Relaxed structures from a DFT study of P at the coincidence interface of Rh(111) with Ti-terminated TiN(111)

They can include metastable forms and reference structures, such as a clean host or a free molecule. Learned potentials proposed many of the starting structures, and made any amorphous part.

A slab (N39PRh96Ti52, net moment 8.5 μB), relaxed in r2SCAN with the first 42 atoms held:
188
Lattice="10.7495 0 0 -5.3747 9.3093 0 0 0 33.36" pbc="T T F"
N -0.822 3.368 12.535
N 2.042 4.051 12.544
N -2.903 5.515 12.544
N -0.008 6.21 12.513
N 2.861 6.926 12.535
N -2.062 8.337 12.535
N 0.837 9.066 12.544
N 9.095 0.505 12.559
N 1.25 1.18 12.559
N 4.157 1.887 12.59
N 7.029 2.67 12.59
N 4.915 4.766 12.59
N 5.756 7.637 12.559
Ti 10.742 0.004 13.714
Ti 2.906 0.68 13.732
Ti 5.868 1.401 13.734
Ti 8.7 2.19 13.732
Ti 0.792 2.842 13.739
Ti 3.639 3.526 13.734
Ti 6.594 4.394 13.734
Ti -1.244 5.057 13.727
Ti 1.609 5.716 13.727
Ti 4.495 6.453 13.732
Ti -3.324 7.202 13.739
Ti -0.388 7.858 13.727
Ti 2.509 8.586 13.739
Rh -0.04 1.537 15.825
Rh -0.008 6.21 15.833
Rh 4.056 8.519 15.825
Rh -4.039 8.576 15.825
Rh 8.003 1.464 15.874
Rh 2.625 1.646 15.874
Rh -1.332 3.81 15.857
Rh 1.386 3.95 15.861
Rh -2.662 6.133 15.861
Rh 5.472 6.212 15.874
Rh 2.733 6.264 15.857
Rh 1.253 8.548 15.861
Rh -1.425 8.557 15.857
Rh 5.28 1.582 15.988
Rh 6.731 3.795 15.988
Rh 4.089 3.945 15.988
Ti 10.741 0.005 6.501
Ti 2.886 0.721 6.504
Ti 5.779 1.438 6.508
Ti 8.673 2.152 6.504
Ti 0.819 2.868 6.503
Ti 3.713 3.585 6.508
Ti 6.606 4.3 6.508
Ti -1.249 5.016 6.503
Ti 1.647 5.734 6.503
Ti 4.54 6.449 6.504
Ti -3.317 7.165 6.503
Ti -0.423 7.883 6.503
Ti 2.472 8.599 6.503
N 4.54 0.244 7.633
N 7.434 0.962 7.633
N -0.42 1.676 7.63
N 2.475 2.39 7.633
N 5.367 3.107 7.637
N 8.26 3.824 7.633
N 0.407 4.538 7.63
N 3.3 5.255 7.633
N 6.191 5.971 7.633
N -1.663 6.688 7.63
N 1.233 7.406 7.63
N 4.125 8.121 7.63
N -3.729 8.835 7.63
Ti 9.088 0.484 8.842
Ti 1.235 1.196 8.842
Ti -0.837 3.348 8.843
Ti 2.059 4.058 8.843
Ti -2.905 5.497 8.843
Ti -0.008 6.211 8.838
Ti 2.886 6.924 8.843
Ti 5.778 7.642 8.842
Ti -2.073 8.36 8.843
Ti 0.823 9.077 8.843
Ti 4.13 1.913 8.851
Ti 7.02 2.633 8.851
Ti 4.952 4.776 8.851
N 10.742 0.004 10.096
N 2.889 0.716 10.098
N 5.783 1.44 10.106
N 8.677 2.158 10.098
N 0.825 2.866 10.093
N 3.715 3.581 10.106
N 6.603 4.301 10.106
N -1.249 5.017 10.089
N 1.646 5.733 10.089
N 4.534 6.449 10.098
N -3.321 7.162 10.093
N -0.421 7.882 10.089
N 2.472 8.604 10.093
Ti -0.411 1.68 11.343
Ti 4.117 8.126 11.343
Ti -3.729 8.825 11.343
Ti 4.551 0.237 11.361
Ti 7.446 0.971 11.36
Ti 2.477 2.375 11.36
Ti 5.367 3.108 11.387
Ti 8.26 3.836 11.36
Ti 0.413 4.539 11.351
Ti 3.289 5.249 11.361
Ti 6.177 5.977 11.36
Ti -1.665 6.681 11.352
Ti 1.229 7.411 11.352
Rh 1.328 0.796 18.113
Rh 6.672 0.759 18.147
Rh 9.39 0.765 18.116
Rh 0.009 3.123 18.117
Rh -1.329 5.419 18.136
Rh 6.751 5.411 18.147
Rh 1.339 5.462 18.135
Rh -2.689 7.741 18.118
Rh -0.033 7.752 18.135
Rh 2.659 7.769 18.12
Rh 5.385 7.763 18.116
Rh 3.984 0.776 18.159
Rh 5.367 3.107 18.194
Rh 8.081 3.075 18.153
Rh 2.683 3.154 18.151
Rh 4.04 5.474 18.154
Rh 8.056 0.005 20.323
Rh 10.741 0.003 20.314
Rh -1.338 2.321 20.319
Rh 1.336 2.333 20.316
Rh 4.017 2.336 20.349
Rh 6.719 2.321 20.339
Rh -2.682 4.644 20.331
Rh 0.003 4.657 20.321
Rh 2.687 4.681 20.33
Rh 5.378 4.67 20.339
Rh -1.358 6.978 20.321
Rh 1.334 6.997 20.321
Rh 4.028 7.005 20.325
Rh 6.712 6.982 20.316
Rh -2.713 9.304 20.318
Rh -0.022 9.308 20.33
Rh -0.001 1.555 22.529
Rh 2.684 1.556 22.511
Rh 5.362 1.558 22.515
Rh 8.061 1.554 22.532
Rh -1.344 3.879 22.524
Rh 1.339 3.884 22.522
Rh 4.026 3.878 22.514
Rh 6.717 3.883 22.532
Rh -2.693 6.211 22.523
Rh -0.003 6.212 22.519
Rh 2.682 6.214 22.528
Rh 5.371 6.215 22.532
Rh -4.036 8.538 22.529
Rh -1.352 8.535 22.524
Rh 1.337 8.539 22.527
Rh 4.028 8.54 22.542
Rh 1.342 0.782 24.69
Rh 4.022 0.781 24.703
Rh 6.707 0.782 24.687
Rh 9.4 0.772 24.724
Rh -0.005 3.099 24.707
Rh 2.681 3.106 24.703
Rh 5.366 3.107 24.704
Rh 8.058 3.099 24.706
Rh -1.349 5.433 24.695
Rh 1.344 5.44 24.703
Rh 4.025 5.43 24.687
Rh 6.706 5.44 24.707
Rh -2.703 7.763 24.706
Rh -0.002 7.765 24.704
Rh 2.688 7.768 24.721
Rh 5.36 7.768 24.723
Rh 2.681 0.004 26.855
Rh 5.377 0.006 26.851
Rh 1.342 2.326 26.855
Rh 4.029 2.33 26.855
Rh 6.716 2.327 26.853
Rh -1.345 2.374 26.868
Rh 0.002 4.658 26.851
Rh 2.688 4.662 26.852
Rh 5.367 4.662 26.854
Rh 8.057 4.657 26.852
Rh -3.999 6.965 26.868
Rh -1.346 6.988 26.851
Rh 1.306 6.967 26.864
Rh 0.027 0.022 26.969
Rh 8.031 0.023 26.97
Rh 4.028 6.954 26.967
P 4.029 8.537 28.545

A slab (N39PRh95Ti52, net moment 8.4 μB), relaxed in r2SCAN with the first 42 atoms held:
187
Lattice="10.7495 0 0 -5.3747 9.3093 0 0 0 33.36" pbc="T T F"
N -0.822 3.368 12.535
N 2.042 4.051 12.544
N -2.903 5.515 12.544
N -0.008 6.21 12.513
N 2.861 6.926 12.535
N -2.062 8.337 12.535
N 0.837 9.066 12.544
N 9.095 0.505 12.559
N 1.25 1.18 12.559
N 4.157 1.887 12.59
N 7.029 2.67 12.59
N 4.915 4.766 12.59
N 5.756 7.637 12.559
Ti 10.742 0.004 13.714
Ti 2.906 0.68 13.732
Ti 5.868 1.401 13.734
Ti 8.7 2.19 13.732
Ti 0.792 2.842 13.739
Ti 3.639 3.526 13.734
Ti 6.594 4.394 13.734
Ti -1.244 5.057 13.727
Ti 1.609 5.716 13.727
Ti 4.495 6.453 13.732
Ti -3.324 7.202 13.739
Ti -0.388 7.858 13.727
Ti 2.509 8.586 13.739
Rh -0.04 1.537 15.825
Rh -0.008 6.21 15.833
Rh 4.056 8.519 15.825
Rh -4.039 8.576 15.825
Rh 8.003 1.464 15.874
Rh 2.625 1.646 15.874
Rh -1.332 3.81 15.857
Rh 1.386 3.95 15.861
Rh -2.662 6.133 15.861
Rh 5.472 6.212 15.874
Rh 2.733 6.264 15.857
Rh 1.253 8.548 15.861
Rh -1.425 8.557 15.857
Rh 5.28 1.582 15.988
Rh 6.731 3.795 15.988
Rh 4.089 3.945 15.988
P 0.404 4.532 4.726
Ti 10.739 0 6.501
Ti 2.884 0.725 6.503
Ti 5.779 1.437 6.501
Ti 8.665 2.143 6.5
Ti 0.813 2.895 6.495
Ti 3.727 3.582 6.504
Ti 6.61 4.3 6.507
Ti -1.221 5.009 6.495
Ti 1.626 5.714 6.495
Ti 4.544 6.449 6.505
Ti -3.32 7.169 6.504
Ti -0.426 7.895 6.5
Ti 2.47 8.595 6.501
N 4.54 0.243 7.627
N 7.435 0.962 7.626
N -0.432 1.672 7.625
N 2.487 2.394 7.629
N 5.367 3.108 7.63
N 8.258 3.812 7.629
N 3.309 5.247 7.628
N 6.193 5.971 7.634
N -1.661 6.7 7.625
N 1.224 7.413 7.626
N 4.125 8.119 7.631
N -3.731 8.836 7.631
N 0.407 4.538 7.712
Ti 9.086 0.481 8.839
Ti 1.231 1.207 8.832
Ti 4.132 1.911 8.847
Ti 7.017 2.633 8.847
Ti 4.956 4.777 8.848
Ti -2.894 5.495 8.833
Ti -0.013 6.228 8.847
Ti 2.879 6.916 8.833
Ti 5.778 7.642 8.841
Ti -2.076 8.364 8.84
Ti 0.824 9.08 8.838
Ti -0.849 3.335 8.852
Ti 2.076 4.054 8.853
N 10.742 0.005 10.095
N 2.888 0.718 10.098
N 5.783 1.44 10.109
N 8.674 2.155 10.1
N 0.825 2.864 10.095
N 3.719 3.58 10.108
N 6.605 4.301 10.105
N -1.251 5.018 10.091
N 1.648 5.734 10.091
N 4.533 6.449 10.097
N -3.32 7.162 10.092
N -0.422 7.886 10.09
N 2.471 8.602 10.093
Ti -0.41 1.678 11.344
Ti 0.413 4.54 11.349
Ti 4.116 8.125 11.34
Ti -3.73 8.826 11.34
Ti 4.553 0.236 11.358
Ti 7.447 0.973 11.358
Ti 2.476 2.373 11.36
Ti 5.365 3.107 11.385
Ti 8.259 3.838 11.361
Ti 3.29 5.25 11.363
Ti 6.179 5.976 11.357
Ti -1.667 6.682 11.353
Ti 1.231 7.411 11.353
Rh 1.328 0.795 18.112
Rh 6.672 0.759 18.146
Rh 9.39 0.765 18.112
Rh 0.009 3.122 18.12
Rh 2.682 3.153 18.148
Rh -1.328 5.418 18.137
Rh 6.751 5.411 18.146
Rh -2.69 7.741 18.118
Rh -0.032 7.751 18.137
Rh 2.659 7.768 18.119
Rh 5.386 7.762 18.113
Rh 3.983 0.774 18.152
Rh 5.369 3.107 18.189
Rh 8.08 3.074 18.153
Rh 1.34 5.462 18.153
Rh 4.04 5.473 18.155
Rh 2.666 0 20.318
Rh 5.35 0.005 20.329
Rh 8.053 0.009 20.316
Rh 10.743 0.004 20.307
Rh 1.341 2.333 20.316
Rh 4.019 2.334 20.338
Rh 6.714 2.322 20.344
Rh 9.409 2.318 20.318
Rh 8.065 4.642 20.329
Rh 0 4.653 20.332
Rh 2.693 4.673 20.34
Rh 5.378 4.662 20.338
Rh -1.357 6.978 20.321
Rh 1.335 7 20.331
Rh 4.029 7.002 20.318
Rh 6.712 6.981 20.316
Rh -0.004 1.553 22.522
Rh 2.681 1.553 22.525
Rh 5.374 1.557 22.535
Rh 8.058 1.555 22.533
Rh -1.343 3.881 22.516
Rh 1.34 3.88 22.532
Rh 4.025 3.886 22.523
Rh 6.717 3.877 22.536
Rh -2.692 6.207 22.519
Rh -0.008 6.212 22.527
Rh 2.686 6.217 22.533
Rh 5.372 6.213 22.526
Rh -4.038 8.537 22.523
Rh -1.35 8.538 22.52
Rh 1.339 8.538 22.515
Rh 4.026 8.542 22.522
Rh 1.337 0.779 24.701
Rh 4.036 0.786 24.703
Rh 6.712 0.811 24.747
Rh 9.389 0.787 24.707
Rh -0.014 3.109 24.695
Rh 2.689 3.109 24.695
Rh 5.396 3.092 24.748
Rh 8.03 3.091 24.748
Rh -1.351 5.425 24.692
Rh 1.337 5.436 24.699
Rh 4.027 5.428 24.695
Rh 6.713 5.421 24.703
Rh -2.694 7.76 24.696
Rh -0.002 7.768 24.692
Rh 2.674 7.771 24.695
Rh 5.367 7.763 24.7
Rh -1.313 2.33 26.836
Rh 3.997 2.33 26.836
Rh -2.674 4.687 26.834
Rh -0.005 4.656 26.85
Rh 5.355 4.687 26.836
Rh 1.339 6.99 26.85
Rh -0.022 9.284 26.834
Rh 2.699 9.287 26.837
Rh 2.685 0.003 26.856
Rh 10.746 0.003 26.86
Rh 1.343 2.33 26.855
Rh 2.687 4.658 26.851
Rh -1.347 6.985 26.851
Rh 4.026 6.986 26.855
Rh 6.714 6.984 26.856
